Relaxed surfaces of LiAl12 (I4/mmm)

Miller indices refer to the conventional cell with roughly a = 9.2 Å, c = 5.3 Å. A slab's termination, or an adsorbate's site, needn't be the most stable one. Unless it was free, the lattice is the bulk crystal's, which may come from another functional.

A (001) slab with O added as an adsorbate (48 Al, 4 Li and 1 O atoms), relaxed in r2SCAN with the first 28 atoms held:
53
Lattice="9.2266 0 0 0 9.2266 0 0 0 24.6654" pbc="T T F"
Al 2.172 2.172 5.98
Al 7.055 7.055 5.98
Al 4.648 2.602 7.123
Al 2.602 4.648 7.123
Al 6.625 4.579 7.123
Al 4.579 6.625 7.123
Li 0 0 7.342
Al 3.282 0.093 7.363
Al 0.093 3.282 7.363
Al 9.133 5.945 7.363
Al 5.945 9.133 7.363
Al 7.038 2.189 8.205
Al 2.189 7.038 8.205
Al 2.446 2.446 8.626
Al 6.78 6.78 8.626
Li 4.613 4.613 9.695
Al 1.974 0.019 9.801
Al 4.641 1.36 9.778
Al 0.019 1.974 9.801
Al 1.36 4.641 9.778
Al 7.866 4.586 9.778
Al 9.208 7.253 9.801
Al 4.586 7.866 9.778
Al 7.253 9.208 9.801
Al 6.877 2.35 10.944
Al 2.35 6.877 10.944
Al 2.264 2.264 11.221
Al 6.963 6.963 11.221
Al 3.287 0.012 12.315
Al 4.633 2.689 12.325
Al 0.011 3.274 12.313
Al 6.565 4.602 12.339
Al 2.605 4.63 12.396
Al 9.206 5.992 12.356
Al 4.593 6.563 12.356
Al 5.999 9.202 12.36
Li 0.072 0.061 12.461
Al 7.058 2.183 13.523
Al 2.175 7.067 13.53
Al 2.386 2.336 13.856
Al 6.838 6.805 13.933
Al 4.708 1.327 14.748
Al 7.961 4.528 14.766
Al 4.545 7.893 14.812
Al 0.042 2.025 15.044
Al 1.437 4.592 14.963
Al 7.247 9.197 15.018
Al 2.015 0.012 15.072
Al 0.019 7.156 15.054
Li 4.141 4.026 16.055
Al 6.783 2.455 16.158
Al 2.548 6.754 16.205
O 2.587 4.987 16.272

A (001) slab with O added as an adsorbate (48 Al, 4 Li and 1 O atoms), relaxed in r2SCAN with the first 28 atoms held:
53
Lattice="9.2266 0 0 0 9.2266 0 0 0 24.6654" pbc="T T F"
Al 2.172 2.172 5.98
Al 7.055 7.055 5.98
Al 4.648 2.602 7.123
Al 2.602 4.648 7.123
Al 6.625 4.579 7.123
Al 4.579 6.625 7.123
Li 0 0 7.342
Al 3.282 0.093 7.363
Al 0.093 3.282 7.363
Al 9.133 5.945 7.363
Al 5.945 9.133 7.363
Al 7.038 2.189 8.205
Al 2.189 7.038 8.205
Al 2.446 2.446 8.626
Al 6.78 6.78 8.626
Li 4.613 4.613 9.695
Al 1.974 0.019 9.801
Al 4.641 1.36 9.778
Al 0.019 1.974 9.801
Al 1.36 4.641 9.778
Al 7.866 4.586 9.778
Al 9.208 7.253 9.801
Al 4.586 7.866 9.778
Al 7.253 9.208 9.801
Al 6.877 2.35 10.944
Al 2.35 6.877 10.944
Al 2.264 2.264 11.221
Al 6.963 6.963 11.221
Al 4.628 2.666 12.334
Al 2.666 4.628 12.334
Al 6.572 4.604 12.311
Al 9.203 5.969 12.342
Al 4.604 6.572 12.311
Al 5.969 9.203 12.342
Al 3.255 0.031 12.366
Al 0.031 3.255 12.366
Li 9.106 9.106 12.366
Al 7.057 2.184 13.506
Al 2.184 7.057 13.506
Al 6.814 6.814 13.881
Al 2.418 2.418 14.026
Al 4.769 1.276 14.72
Al 1.276 4.769 14.72
Li 4.616 4.616 14.786
Al 7.813 4.598 14.829
Al 4.598 7.813 14.829
Al 9.202 7.237 14.987
Al 7.237 9.202 14.987
Al 9.113 2.245 15.114
Al 2.245 9.113 15.114
O 1.46 1.46 15.343
Al 6.697 2.481 16.17
Al 2.481 6.697 16.17

A (001) slab with O added as an adsorbate (48 Al, 4 Li and 1 O atoms), relaxed in r2SCAN with the first 28 atoms held:
53
Lattice="9.2266 0 0 0 9.2266 0 0 0 24.6654" pbc="T T F"
Al 2.172 2.172 5.98
Al 7.055 7.055 5.98
Al 4.648 2.602 7.123
Al 2.602 4.648 7.123
Al 6.625 4.579 7.123
Al 4.579 6.625 7.123
Li 0 0 7.342
Al 3.282 0.093 7.363
Al 0.093 3.282 7.363
Al 9.133 5.945 7.363
Al 5.945 9.133 7.363
Al 7.038 2.189 8.205
Al 2.189 7.038 8.205
Al 2.446 2.446 8.626
Al 6.78 6.78 8.626
Li 4.613 4.613 9.695
Al 1.974 0.019 9.801
Al 4.641 1.36 9.778
Al 0.019 1.974 9.801
Al 1.36 4.641 9.778
Al 7.866 4.586 9.778
Al 9.208 7.253 9.801
Al 4.586 7.866 9.778
Al 7.253 9.208 9.801
Al 6.877 2.35 10.944
Al 2.35 6.877 10.944
Al 2.264 2.264 11.221
Al 6.963 6.963 11.221
Al 3.268 0.017 12.324
Al 4.638 2.704 12.302
Al 0.006 3.25 12.285
Al 2.622 4.655 12.329
Al 4.615 6.529 12.314
Al 5.98 9.207 12.334
Al 6.63 4.598 12.357
Al 9.191 5.977 12.413
Li 9.212 9.181 12.39
Al 7.037 2.195 13.548
Al 2.182 7.086 13.511
Al 2.419 2.428 13.868
Al 6.816 6.717 14.001
Al 4.649 1.268 14.685
Al 4.531 7.848 14.725
Li 4.535 4.608 14.826
Al 1.458 4.785 14.867
Al 1.944 0.076 15.007
Al 9.209 7.283 14.971
Al 7.225 9.178 14.965
Al 9.222 2.079 15.076
Al 7.665 4.493 15.126
O 0.083 3.864 15.583
Al 6.551 2.279 16.197
Al 2.47 6.862 16.176

A (001) slab (48 Al and 4 Li atoms), relaxed in r2SCAN with the first 28 atoms held:
52
Lattice="9.2266 0 0 0 9.2266 0 0 0 24.6654" pbc="T T F"
Al 2.172 2.172 5.98
Al 7.055 7.055 5.98
Al 4.648 2.602 7.123
Al 2.602 4.648 7.123
Al 6.625 4.579 7.123
Al 4.579 6.625 7.123
Li 0 0 7.342
Al 3.282 0.093 7.363
Al 0.093 3.282 7.363
Al 9.133 5.945 7.363
Al 5.945 9.133 7.363
Al 7.038 2.189 8.205
Al 2.189 7.038 8.205
Al 2.446 2.446 8.626
Al 6.78 6.78 8.626
Li 4.613 4.613 9.695
Al 1.974 0.019 9.801
Al 4.641 1.36 9.778
Al 0.019 1.974 9.801
Al 1.36 4.641 9.778
Al 7.866 4.586 9.778
Al 9.208 7.253 9.801
Al 4.586 7.866 9.778
Al 7.253 9.208 9.801
Al 6.877 2.35 10.944
Al 2.35 6.877 10.944
Al 2.264 2.264 11.221
Al 6.963 6.963 11.221
Al 4.631 2.653 12.321
Al 2.654 4.631 12.322
Al 6.572 4.595 12.322
Al 4.596 6.571 12.322
Al 3.254 0.021 12.352
Al 0.021 3.254 12.352
Al 9.206 5.971 12.352
Al 5.971 9.205 12.352
Li 9.224 9.223 12.409
Al 7.051 2.176 13.516
Al 2.176 7.051 13.516
Al 2.423 2.423 13.924
Al 6.805 6.805 13.924
Al 4.7 1.339 14.778
Al 7.889 4.527 14.777
Li 4.618 4.617 14.812
Al 1.339 4.701 14.777
Al 4.527 7.889 14.777
Al 2.022 0.03 15.009
Al 0.03 2.022 15.009
Al 9.198 7.206 15.009
Al 7.206 9.197 15.009
Al 6.776 2.452 16.162
Al 2.453 6.776 16.162
